Relaxed structures from a DFT study of Cl on O's site in amorphous In-Zn oxide (In:Zn = 5:1)

They can include metastable forms and reference structures, such as a clean host or a free molecule. Learned potentials proposed many of the starting structures, and made any amorphous part.

A periodic cell (ClIn60O101Zn12, charge -1), relaxed in HSE06:
174
Lattice="13.2377 0 0 0 13.2377 0 0 0 13.2377" pbc="T T T"
In 3.169 12.938 0.047
O 12.017 4.194 0.148
O 9.428 1.004 0.332
In 2.637 4.774 0.318
O 11.334 7.249 0.305
In 5.302 8.268 0.334
O 4.928 11.939 0.439
O 12.333 0.738 0.527
O 6.676 1.741 0.746
In 12.974 6.022 0.712
O 0.666 9.471 0.722
In 7.611 13.156 0.771
O 3.539 9.251 0.91
O 3.565 1.418 0.996
In 13.11 2.603 1.001
In 11.816 9.319 1
In 9.034 7.159 1.077
O 9.186 11.603 1.104
O 4.374 3.936 1.331
O 7.551 4.318 1.296
In 10.768 13.011 1.406
O 1.784 6.325 1.541
Zn 0.797 11.343 1.543
In 5.746 5.426 1.721
O 1.609 3.538 1.784
O 6.177 9.484 1.767
O 12.131 11.365 2.031
O 7.168 6.959 2.2
O 9.407 8.945 2.162
In 4.615 10.976 2.249
O 2.558 11.872 2.238
In 2.727 8.023 2.427
O 6.787 12.012 2.434
In 7.197 2.784 2.626
In 8.089 10.438 2.594
In 3.521 2.518 2.699
O 9.776 6.104 2.719
O 12.042 2.807 2.762
O 12.719 5.729 2.839
O 4.384 6.721 2.946
O 12.008 8.738 2.95
O 8.103 0.972 3.142
In 10.968 4.528 3.246
O 11.035 0.268 3.411
In 1.343 4.778 3.421
In 5.875 8.205 3.456
O 5.428 1.868 3.572
O 6.33 4.543 3.666
O 4.162 9.416 3.747
O 9.056 3.561 3.778
In 8.043 5.75 3.822
O 1.496 8.941 3.774
O 2.035 1.477 3.855
In 10.262 8.622 4.002
In 6.453 0.068 4.053
In 12.948 1.57 4.144
In 13.207 7.557 4.104
In 11.776 11.615 4.097
O 4.686 12.145 4.121
In 2.611 12.764 4.138
O 3.288 4.028 4.242
In 9.682 1.598 4.296
O 9.786 10.734 4.313
O 7.061 9.692 4.539
O 0.183 12.886 4.644
O 1.474 6.309 4.736
In 4.766 5.48 4.917
O 0.556 3.42 4.98
O 6.413 6.888 4.999
O 9.018 7.317 5.048
O 11.067 5.005 5.285
In 2.779 9.59 5.34
Zn 5.638 10.896 5.358
O 11.407 2.221 5.476
Zn 5.357 2.419 5.457
O 11.71 8.028 5.52
O 2.246 11.534 5.709
In 2.349 2.693 5.779
O 7.018 12.304 5.924
O 9.498 0.263 5.967
O 7.221 1.99 5.974
O 3.898 1.35 6.077
In 7.503 8.309 6.125
O 12.106 11.01 6.113
In 9.006 11.431 6.159
In 12.44 4.017 6.415
O 5.518 4.103 6.431
In 10.353 6.477 6.425
O 3.974 6.539 6.542
O 4.663 9.938 6.671
In 0.519 12.32 6.704
In 1.905 6.22 6.75
O 1.885 8.388 6.756
In 7.643 3.716 7.018
O 8.95 9.549 7.024
O 1.285 1.146 7.182
In 10.708 1.421 7.23
O 2.507 4.205 7.219
O 8.602 5.503 7.248
In 12.068 9.267 7.2
O 13.104 5.762 7.3
In 7.731 0.608 7.408
Zn 4.722 8.057 7.393
Zn 3.198 0.783 7.766
O 6.628 7.84 7.92
O 12.1 0.148 8.073
O 9.067 2.389 8.117
O 10.83 7.554 8.057
O 11.857 3.002 8.154
In 4.373 4.08 8.231
O 1.121 11.127 8.286
O 8.976 12.304 8.25
Zn 4.629 10.85 8.44
O 13.211 8.513 8.693
In 1.859 9.19 8.682
O 3.603 12.493 8.837
In 0.161 1.752 8.903
O 6.658 4.145 8.867
In 7.38 6.146 8.879
In 9.493 8.94 8.961
O 3.895 8.975 9.022
O 11.136 10.238 9.008
O 3.923 2.18 9.094
In 12.512 6.586 9.162
O 6.854 0.866 9.361
In 11.018 12.263 9.432
Zn 10.448 3.273 9.682
O 3.886 5.449 9.733
Zn 4.94 0.415 9.835
O 5.875 11.566 9.798
O 1.085 3.433 9.911
O 8.881 7.184 10.01
Zn 7.226 2.673 10.086
In 1.806 5.537 10.063
In 1.877 11.888 10.066
In 7.846 12.158 10.069
O 1.366 0.649 10.253
Zn 4.607 7.816 10.348
O 11.385 4.958 10.369
O 8.441 10.008 10.431
O 6.183 6.698 10.532
O 1.245 9.85 10.713
In 12.398 9.769 10.74
O 12.673 11.975 10.687
O 11.755 1.883 10.785
O 11.775 7.778 10.756
In 2.641 2.281 10.878
O 9.705 12.691 10.959
O 9.01 2.871 11.058
In 7.49 8.191 11.234
Zn 5.118 5.136 11.371
In 12.846 3.732 11.476
O 3.331 11.289 11.547
O 4.169 0.906 11.622
In 10.488 6.492 11.586
O 6.326 3.549 11.683
O 5.622 9.103 11.709
Zn 10.036 1.251 11.771
Cl 2.81 7.508 11.788
In 5.412 11.181 11.813
In 13.205 0.32 11.954
O 3.591 3.811 11.977
O 0.99 5.277 12.232
O 7.377 11.938 12.216
O 0.936 2.227 12.421
In 9.173 10.649 12.435
O 11.179 10.167 12.458
O 8.887 5.835 12.624
In 2.131 9.908 12.611
In 8.155 3.867 12.683
O 8.431 8.686 12.937
In 4.985 2.411 13.006
O 1.284 12.174 12.971
O 5.162 6.287 13.151

A periodic cell (In60O102Zn12), relaxed in r2SCAN:
174
Lattice="13.2377 0 0 0 13.2377 0 0 0 13.2377" pbc="T T T"
In 5.133 2.223 0.012
O 4.953 6.277 0.014
O 12.631 4.021 0.167
In 5.515 8.327 0.206
O 0.329 9.53 0.24
O 4.335 11.505 0.18
O 9.584 1.036 0.271
O 11.257 7.192 0.284
In 2.99 13.178 0.314
In 13.032 6.065 0.528
O 12.52 0.736 0.578
In 3.043 5.06 0.642
O 3.495 8.954 0.626
O 7.035 1.921 0.706
In 7.769 0.001 0.818
O 1.751 6.614 1.032
In 8.916 7.099 1.047
In 11.582 9.274 1.143
In 0.405 2.412 1.198
O 9.169 11.64 1.188
Zn 0.674 11.23 1.307
O 4.576 3.766 1.377
O 7.672 4.427 1.399
In 10.876 13.052 1.355
O 4.164 1.026 1.581
In 5.831 5.415 1.771
O 6.128 9.508 1.811
O 1.937 3.786 1.933
O 12.091 11.368 1.957
O 9.404 8.943 2.057
In 4.579 11.007 2.202
O 2.41 11.642 2.163
O 7.145 7.005 2.293
In 2.743 8.017 2.321
O 6.654 12.053 2.261
In 7.284 2.852 2.739
O 12.761 5.829 2.687
In 8.047 10.475 2.663
O 1.423 1.299 2.853
O 12.457 3.13 2.92
O 9.795 6.29 2.852
O 4.287 6.573 2.926
In 3.482 2.391 2.98
O 8.097 0.913 3.113
O 11.996 8.959 3.122
In 10.995 4.61 3.209
O 11.072 0.302 3.395
In 5.781 8.229 3.489
O 4.024 9.362 3.62
O 9.153 3.553 3.721
In 1.054 4.424 3.689
O 5.549 1.997 3.753
O 6.352 4.603 3.756
O 1.511 8.668 3.832
In 8.031 5.801 3.946
In 2.202 12.709 3.885
In 6.329 0.064 3.962
In 10.153 8.432 3.973
In 11.725 11.465 4.03
In 12.872 1.453 4.127
In 13.126 7.432 4.056
O 4.66 12.037 4.122
O 9.705 10.634 4.292
In 9.627 1.553 4.365
O 3.27 3.886 4.52
O 7.075 9.672 4.551
O 0.156 12.754 4.681
In 4.608 5.56 4.932
O 3.134 0.969 5
O 1.003 5.963 5.016
O 6.261 7.003 5.102
O 0.688 3.016 5.312
O 11.16 4.954 5.263
O 8.988 7.193 5.268
In 2.74 9.367 5.42
Zn 5.656 10.88 5.354
O 11.362 2.115 5.54
O 11.641 7.933 5.474
Zn 5.502 2.669 5.551
O 2.272 11.456 5.697
O 7.437 2.131 5.89
O 7.01 12.31 5.884
O 9.527 0.159 5.952
O 3.488 7.054 6.116
O 11.979 10.997 6.086
In 9.086 11.322 6.232
In 2.519 2.573 6.287
In 7.494 8.316 6.251
In 12.389 3.823 6.471
O 5.683 4.479 6.484
Zn 3.404 12.984 6.481
In 10.569 6.399 6.562
O 4.66 9.811 6.577
In 0.44 12.215 6.756
O 1.144 8.583 6.887
In 1.649 6.212 6.966
In 12.321 9.199 7.049
O 4.497 2.05 7.092
In 7.793 3.769 7.07
O 8.954 9.473 7.203
In 7.751 0.591 7.289
In 10.748 1.207 7.321
Zn 4.737 7.888 7.282
O 1.46 0.89 7.377
O 2.595 4.344 7.497
O 12.836 5.531 7.544
O 8.931 5.41 7.571
O 6.533 7.664 8.002
O 9.143 2.356 8.107
O 11.239 7.612 8.081
O 9.075 12.313 8.226
O 3.993 12.522 8.238
O 12.205 13.233 8.169
O 11.866 2.818 8.271
In 4.565 4.058 8.294
Zn 4.802 10.615 8.415
O 1.189 10.992 8.354
Zn 4.855 0.986 8.778
O 6.768 4.085 8.929
O 3.899 8.805 8.89
In 1.825 9.003 8.914
O 11.562 10.168 8.864
In 0.244 1.667 8.983
In 7.5 6.078 9.016
O 1.427 6.855 9.03
In 9.927 8.928 9.114
O 6.818 0.85 9.207
In 12.557 6.46 9.435
Zn 10.15 3.412 9.469
In 11.12 12.064 9.54
In 2.326 12.198 9.541
O 4.247 2.557 9.724
O 6.104 11.203 9.671
O 4.085 5.687 9.759
O 8.935 7.287 10.027
In 7.88 12.202 10.013
O 1.126 3.353 10.111
Zn 4.726 7.59 10.089
Zn 7.051 2.583 10.196
O 1.493 0.627 10.326
O 11.118 4.918 10.324
In 2.106 5.282 10.329
O 8.668 10.082 10.447
O 6.345 6.633 10.69
O 11.621 7.963 10.652
O 3.35 11.018 10.832
In 7.383 8.465 10.946
O 1.256 9.137 10.88
O 9.714 12.759 10.898
O 12.019 1.74 10.962
O 8.954 2.8 11.047
O 12.612 11.801 10.959
In 2.768 2.248 11.149
In 12.649 3.752 11.369
O 0.306 5.757 11.393
In 12.58 9.733 11.434
Zn 5.161 5.133 11.476
O 5.423 9.083 11.512
In 10.388 6.574 11.568
In 5.285 11.309 11.601
Zn 10.152 1.263 11.678
O 6.232 3.517 11.813
In 0.114 0.211 11.997
O 4.206 0.863 11.975
O 3.182 4.299 11.956
O 7.269 12.004 12.223
In 2.346 10.025 12.463
O 10.862 10.021 12.606
In 8.925 10.603 12.564
O 8.935 5.703 12.682
In 8.147 3.693 12.788
O 1.632 1.654 12.861
O 1.449 11.972 12.857
O 7.924 8.621 12.95
